Relaxed structures: I4/mmm Li2CN2(101) on P3221 SiO2(01-11)

4 cells of Li2CN2(101) on 2 of SiO2(01-11), with [1-3-1] along [1-213]; the film is strained by +2.0% and −4.9% in the plane and +0.9% along its normal. The learned potential PET-MAD placed the film on the substrate, for up to three pairs of terminations. DFT then relaxed up to 6 Å on each side of the interface, with the rest of the substrate held and the rest of the film rigid, and the same atoms of each slab alone.

The interface (24 C, 48 Li, 48 N, 72 O and 36 Si atoms), relaxed in r2SCAN+rVV10:
228
Lattice="-2.437 6.8404 0 -9.748 0 0 0 0 51.84" pbc="T T F"
O -11.077 5.478 6.526
O -6.203 5.478 6.526
O -7.939 3.472 7.325
O -3.066 3.472 7.325
Si -7.017 4.816 7.64
Si -2.143 4.816 7.64
O -9.861 1.616 7.79
O -4.987 1.616 7.79
Si -8.438 2.265 8.21
Si -3.564 2.265 8.21
O -7.445 0.99 8.338
O -2.571 0.99 8.338
O -8.102 5.864 8.429
O -3.228 5.864 8.429
Si -5.941 0.562 8.495
Si -1.067 0.562 8.495
O -11.042 4.306 8.998
O -6.168 4.306 8.998
O -8.648 2.708 9.771
O -3.774 2.708 9.771
O -5.596 0.84 10.441
O -0.722 0.84 10.441
Si -11.028 4.703 10.529
Si -6.154 4.703 10.529
O -10.036 5.973 10.813
O -5.162 5.973 10.813
Si -9.575 2.236 10.963
Si -4.701 2.236 10.963
O -7.569 5.136 11.164
O -2.695 5.136 11.164
O -10.605 3.386 11.392
O -5.731 3.386 11.392
Si -8.588 6.329 11.383
Si -3.714 6.329 11.383
O -8.641 1.922 12.218
O -3.767 1.922 12.218
O -8.641 6.646 12.959
O -3.767 6.646 12.959
Si -8.616 2.183 13.814
Si -3.742 2.183 13.814
O -10.51 5.115 13.962
O -5.636 5.115 13.962
O -7.656 3.445 14.134
O -2.782 3.445 14.134
Si -9.575 6.402 14.249
Si -4.701 6.402 14.249
O -10.093 2.519 14.364
O -5.219 2.519 14.364
O -8.073 0.849 14.537
O -3.199 0.849 14.537
Si -11.053 3.78 14.685
Si -6.179 3.78 14.685
O -8.641 6.158 15.54
O -3.767 6.158 15.54
O -11.078 4.042 16.28
O -6.204 4.042 16.28
Si -8.616 6.419 17.136
Si -3.742 6.419 17.136
O -8.073 2.51 17.284
O -3.199 2.51 17.284
O -5.219 0.84 17.456
O -0.345 0.84 17.456
Si -7.138 3.797 17.571
Si -2.264 3.797 17.571
O -10.093 6.755 17.686
O -5.219 6.755 17.686
O -8.073 5.085 17.858
O -3.199 5.085 17.858
Si -8.616 1.176 18.006
Si -3.742 1.176 18.006
O -6.204 3.553 18.861
O -1.33 3.553 18.861
O -8.641 1.437 19.602
O -3.767 1.437 19.602
Si -11.068 3.815 20.455
Si -6.17 3.815 20.456
O -8.079 6.733 20.59
O -3.212 6.757 20.56
O -10.107 5.084 20.719
O -5.215 5.071 20.826
Si -9.584 1.194 20.88
Si -4.716 1.182 20.885
O -7.663 4.135 20.968
O -2.783 4.165 21.04
O -10.506 2.49 21.191
O -5.651 2.465 21.165
Si -8.632 5.386 21.281
Si -3.731 5.445 21.349
O -8.633 0.925 22.155
O -3.838 0.926 22.216
O -8.703 5.569 22.877
O -3.684 5.841 22.922
Si -8.459 1.251 23.721
O -5.197 3.976 23.746
Si -3.733 1.029 23.82
O -7.422 2.485 23.903
O -10.74 4.205 24.042
O -2.652 2.163 24.176
Si -9.577 5.36 24.217
Si -4.496 5.38 24.259
O -9.851 1.697 24.386
O -5.789 6.421 24.439
O -5.134 1.435 24.548
O -10.384 6.766 24.491
Si -5.986 2.832 24.561
Si -1.263 2.755 24.721
O -8.704 5.076 25.493
O -3.719 5.374 25.627
Li -6.902 5.498 25.843
N -6.241 3.471 26.11
Li -2.039 5 26.2
N -1.323 3.027 26.419
Li -6.519 0.1 26.465
Li -8.473 3.342 26.543
C -1.721 2.132 27.23
C -5.657 3.163 27.185
N -8.061 1.336 27.291
Li -3.795 6.216 27.445
C -8.574 0.277 27.615
N -7.311 6.418 27.578
N -11.494 6.011 27.912
N -2.078 1.325 28.026
C -7.805 5.388 28.013
N -5.209 2.888 28.248
N -8.327 4.323 28.345
Li -4.163 1.106 28.493
Li -10.304 4.484 28.535
Li -7.415 2.568 28.712
Li -2.227 0.891 30.136
Li -11.592 6.008 30.088
Li -5.308 2.639 30.246
Li -8.42 4.271 30.316
N -4.241 0.94 30.546
N -10.442 4.375 30.554
N -3.736 6.093 30.638
N -7.307 2.616 30.695
C -10.869 3.331 31.043
C -7.156 6.756 31.027
C -7.793 1.565 31.107
C -4.165 5.044 31.089
N -8.286 0.518 31.504
N -1.54 2.285 31.525
N -4.596 3.983 31.55
N -7.636 5.735 31.514
Li -0.489 0.604 31.923
Li -3.535 2.314 31.923
Li -6.581 4.024 31.923
Li -9.628 5.734 31.923
Li -8.35 0.457 33.58
Li -1.648 2.167 33.58
Li -4.694 3.877 33.58
Li -7.74 5.587 33.58
N -0.609 0.495 33.972
N -3.655 2.205 33.972
N -6.701 3.915 33.972
N -9.748 5.626 33.972
C -4.103 1.162 34.445
C -7.149 2.872 34.445
C -10.195 4.582 34.445
C -3.493 6.293 34.445
N -4.548 0.119 34.917
N -7.595 1.829 34.917
N -10.641 3.539 34.917
N -3.939 5.249 34.917
Li -6.56 0.158 35.309
Li -9.606 1.868 35.309
Li -2.904 3.578 35.309
Li -5.951 5.288 35.309
Li -4.673 0.011 36.966
Li -7.719 1.721 36.966
Li -10.765 3.431 36.966
Li -4.064 5.141 36.966
N -6.68 0.05 37.358
N -9.726 1.76 37.358
N -3.024 3.47 37.358
N -6.071 5.18 37.358
C -0.426 0.716 37.831
C -3.472 2.426 37.831
C -6.518 4.137 37.831
C -9.564 5.847 37.831
N -3.918 1.383 38.304
N -6.964 3.093 38.304
N -10.01 4.803 38.304
N -3.309 6.513 38.304
Li -5.929 1.422 38.695
Li -8.976 3.132 38.695
Li -2.274 4.842 38.695
Li -5.32 6.553 38.695
Li -4.042 1.275 40.352
Li -7.088 2.986 40.352
Li -10.135 4.696 40.352
Li -3.433 6.406 40.352
N -6.049 1.314 40.744
N -9.096 3.024 40.744
N -2.394 4.734 40.744
N -5.44 6.444 40.744
C -6.502 0.271 41.201
C -9.549 1.981 41.201
C -2.847 3.691 41.201
C -5.893 5.401 41.201
N -10.001 0.94 41.658
N -3.299 2.65 41.658
N -6.345 4.36 41.658
N -9.392 6.07 41.658
Li -2.243 0.976 42.086
Li -5.289 2.686 42.086
Li -8.335 4.396 42.086
Li -11.382 6.106 42.086
Li -10.038 0.873 43.712
Li -3.336 2.583 43.712
Li -6.382 4.293 43.712
Li -9.428 6.003 43.712
N -2.26 0.944 44.154
N -5.306 2.654 44.154
N -8.352 4.364 44.154
N -11.399 6.074 44.154
C -5.767 1.598 44.584
C -8.813 3.308 44.584
C -2.112 5.018 44.584
C -5.158 6.728 44.584
N -6.226 0.548 45.006
N -9.272 2.259 45.006
N -2.57 3.969 45.006
N -5.616 5.679 45.006
Li -8.156 0.689 45.344
Li -1.455 2.399 45.344
Li -4.501 4.109 45.344
Li -7.547 5.819 45.344

The strained slab of I4/mmm Li2CN2(101) alone (24 C, 48 Li and 48 N atoms), relaxed in r2SCAN+rVV10:
120
Lattice="-2.437 6.8404 0 -9.748 0 0 0 0 32" pbc="T T F"
Li -6.141 1.187 6.806
Li -9.188 2.897 6.807
Li -2.486 4.608 6.806
Li -5.532 6.318 6.807
N -8.068 1.34 7.146
N -1.366 3.05 7.146
N -4.412 4.76 7.146
N -7.458 6.47 7.146
C -8.529 0.282 7.552
C -1.827 1.992 7.552
C -4.874 3.702 7.552
C -7.92 5.412 7.552
N -2.289 0.931 7.97
N -5.335 2.641 7.97
N -8.382 4.351 7.97
N -11.428 6.061 7.97
Li -4.259 1.007 8.423
Li -7.305 2.717 8.423
Li -10.351 4.427 8.423
Li -3.65 6.138 8.423
Li -2.305 0.902 10.05
Li -5.351 2.612 10.05
Li -8.398 4.322 10.05
Li -11.444 6.032 10.05
N -4.293 0.946 10.471
N -7.339 2.656 10.471
N -10.385 4.366 10.471
N -3.683 6.076 10.471
C -7.797 1.614 10.928
C -10.843 3.324 10.928
C -4.142 5.034 10.928
C -7.188 6.744 10.928
N -8.256 0.57 11.383
N -1.554 2.28 11.384
N -4.601 3.99 11.383
N -7.647 5.701 11.384
Li -0.491 0.607 11.784
Li -3.537 2.317 11.784
Li -6.583 4.027 11.784
Li -9.63 5.737 11.784
Li -8.351 0.46 13.441
Li -1.65 2.17 13.441
Li -4.696 3.88 13.441
Li -7.742 5.59 13.441
N -0.611 0.498 13.833
N -3.657 2.208 13.833
N -6.703 3.919 13.833
N -9.749 5.629 13.833
C -4.104 1.165 14.306
C -7.151 2.875 14.306
C -10.197 4.585 14.306
C -3.495 6.296 14.306
N -4.55 0.122 14.779
N -7.597 1.832 14.779
N -10.643 3.542 14.779
N -3.941 5.252 14.779
Li -6.562 0.161 15.17
Li -9.608 1.871 15.17
Li -2.906 3.581 15.17
Li -5.953 5.291 15.17
Li -4.675 0.014 16.827
Li -7.721 1.724 16.827
Li -10.767 3.434 16.827
Li -4.065 5.144 16.827
N -6.682 0.053 17.219
N -9.728 1.763 17.219
N -3.026 3.473 17.219
N -6.073 5.183 17.219
C -0.428 0.72 17.692
C -3.474 2.43 17.692
C -6.52 4.14 17.692
C -9.566 5.85 17.692
N -3.92 1.386 18.165
N -6.966 3.096 18.165
N -10.012 4.806 18.165
N -3.311 6.516 18.165
Li -5.931 1.425 18.556
Li -8.977 3.135 18.556
Li -2.276 4.846 18.556
Li -5.322 6.556 18.556
Li -4.044 1.278 20.213
Li -7.09 2.989 20.213
Li -10.136 4.699 20.213
Li -3.435 6.409 20.213
N -6.051 1.317 20.605
N -9.098 3.027 20.605
N -2.396 4.737 20.605
N -5.442 6.447 20.605
C -6.504 0.274 21.062
C -9.55 1.984 21.062
C -2.849 3.694 21.062
C -5.895 5.404 21.062
N -10.003 0.943 21.52
N -3.301 2.653 21.52
N -6.347 4.363 21.52
N -9.393 6.073 21.52
Li -2.245 0.979 21.947
Li -5.291 2.689 21.947
Li -8.337 4.399 21.947
Li -11.384 6.109 21.947
Li -10.04 0.876 23.573
Li -3.338 2.586 23.573
Li -6.384 4.296 23.573
Li -9.43 6.006 23.573
N -2.262 0.947 24.015
N -5.308 2.657 24.015
N -8.354 4.367 24.015
N -11.4 6.077 24.015
C -5.769 1.601 24.445
C -8.815 3.311 24.445
C -2.114 5.021 24.445
C -5.16 6.731 24.445
N -6.228 0.552 24.867
N -9.274 2.262 24.867
N -2.572 3.972 24.867
N -5.618 5.682 24.867
Li -8.158 0.692 25.206
Li -1.457 2.402 25.206
Li -4.503 4.112 25.206
Li -7.549 5.822 25.206
